Relaxed structures: Fm-3m LiF(100) on F-43m ZnS(110)

8 cells of LiF(100) on 3 of ZnS(110), with [011] along [001]; the film is strained by +1.6% and −4.3% in the plane and +1.0% along its normal. The learned potential PET-MAD placed the film on the substrate, for up to three pairs of terminations. DFT then relaxed up to 6 Å on each side of the interface, with the rest of the substrate held and the rest of the film rigid, and the same atoms of each slab alone.

The strained slab of Fm-3m LiF(100) alone (72 F and 72 Li atoms), relaxed in r2SCAN+rVV10:
144
Lattice="0 5.3705 0 -11.3925 0 0 0 0 30.24" pbc="T T F"
Li -11.373 1 7.14
Li -8.525 1 7.14
Li -5.678 1 7.138
Li -2.83 1.001 7.138
F -9.948 2.344 7.081
F -7.1 2.344 7.08
F -4.252 2.345 7.08
F -1.404 2.344 7.08
Li -11.374 3.685 7.139
Li -8.525 3.686 7.139
Li -5.678 3.687 7.139
Li -2.829 3.686 7.14
F -9.948 5.029 7.08
F -7.1 5.029 7.079
F -4.252 5.03 7.079
F -1.404 5.029 7.08
F -11.373 1.002 9.107
F -8.524 1.002 9.107
F -5.676 1.002 9.107
F -2.829 1.002 9.107
Li -9.95 2.345 9.095
Li -7.102 2.344 9.093
Li -4.254 2.344 9.095
Li -1.405 2.344 9.096
F -11.373 3.687 9.107
F -8.524 3.687 9.107
F -5.677 3.687 9.107
F -2.828 3.687 9.107
Li -9.949 5.03 9.096
Li -7.101 5.029 9.1
Li -4.253 5.031 9.095
Li -1.406 5.029 9.096
Li -11.376 1.003 11.111
Li -8.527 1.003 11.111
Li -5.679 1.003 11.112
Li -2.831 1.003 11.111
F -9.95 2.346 11.111
F -7.101 2.345 11.112
F -4.253 2.346 11.112
F -1.405 2.346 11.111
Li -11.375 3.688 11.111
Li -8.527 3.688 11.112
Li -5.678 3.687 11.111
Li -2.83 3.689 11.111
F -9.949 5.031 11.111
F -7.101 5.031 11.111
F -4.253 5.031 11.111
F -1.405 5.031 11.111
F -11.374 1.004 13.117
F -8.526 1.004 13.117
F -5.678 1.004 13.117
F -2.83 1.004 13.117
Li -9.95 2.347 13.117
Li -7.102 2.347 13.117
Li -4.254 2.347 13.117
Li -1.406 2.347 13.117
F -11.374 3.689 13.117
F -8.526 3.689 13.117
F -5.678 3.689 13.117
F -2.83 3.689 13.117
Li -9.95 5.032 13.117
Li -7.102 5.032 13.117
Li -4.254 5.032 13.117
Li -1.406 5.032 13.117
Li -11.374 1.004 15.121
Li -8.526 1.004 15.121
Li -5.678 1.004 15.121
Li -2.83 1.004 15.121
F -9.95 2.347 15.121
F -7.102 2.347 15.121
F -4.254 2.347 15.121
F -1.406 2.347 15.121
Li -11.374 3.689 15.121
Li -8.526 3.689 15.121
Li -5.678 3.689 15.121
Li -2.83 3.689 15.121
F -9.95 5.032 15.121
F -7.102 5.032 15.121
F -4.254 5.032 15.121
F -1.406 5.032 15.121
F -11.374 1.004 17.125
F -8.526 1.004 17.125
F -5.678 1.004 17.125
F -2.83 1.004 17.125
Li -9.95 2.347 17.125
Li -7.102 2.347 17.125
Li -4.254 2.347 17.125
Li -1.406 2.347 17.125
F -11.374 3.689 17.125
F -8.526 3.689 17.125
F -5.678 3.689 17.125
F -2.83 3.689 17.125
Li -9.95 5.032 17.125
Li -7.102 5.032 17.125
Li -4.254 5.032 17.125
Li -1.406 5.032 17.125
Li -11.374 1.004 19.129
Li -8.526 1.004 19.129
Li -5.678 1.004 19.129
Li -2.83 1.004 19.129
F -9.95 2.347 19.129
F -7.102 2.347 19.129
F -4.254 2.347 19.129
F -1.406 2.347 19.129
Li -11.374 3.689 19.129
Li -8.526 3.689 19.129
Li -5.678 3.689 19.129
Li -2.83 3.689 19.129
F -9.95 5.032 19.129
F -7.102 5.032 19.129
F -4.254 5.032 19.129
F -1.406 5.032 19.129
F -11.372 1.004 21.134
F -8.524 1.004 21.134
F -5.676 1.004 21.134
F -2.828 1.004 21.134
Li -9.947 2.348 21.141
Li -7.099 2.348 21.141
Li -4.251 2.348 21.141
Li -1.403 2.348 21.141
F -11.372 3.689 21.134
F -8.524 3.689 21.134
F -5.676 3.689 21.134
F -2.828 3.689 21.134
Li -9.947 5.033 21.141
Li -7.099 5.033 21.141
Li -4.251 5.033 21.141
Li -1.403 5.033 21.141
Li -11.373 1.001 23.091
Li -8.525 1.001 23.091
Li -5.677 1.001 23.091
Li -2.829 1.001 23.091
Li -11.373 3.687 23.091
Li -8.525 3.687 23.091
Li -5.677 3.687 23.091
Li -2.829 3.687 23.091
F -9.946 2.347 23.173
F -7.098 2.347 23.173
F -4.25 2.347 23.173
F -1.402 2.347 23.173
F -9.946 5.032 23.173
F -7.098 5.032 23.173
F -4.25 5.032 23.173
F -1.402 5.032 23.173
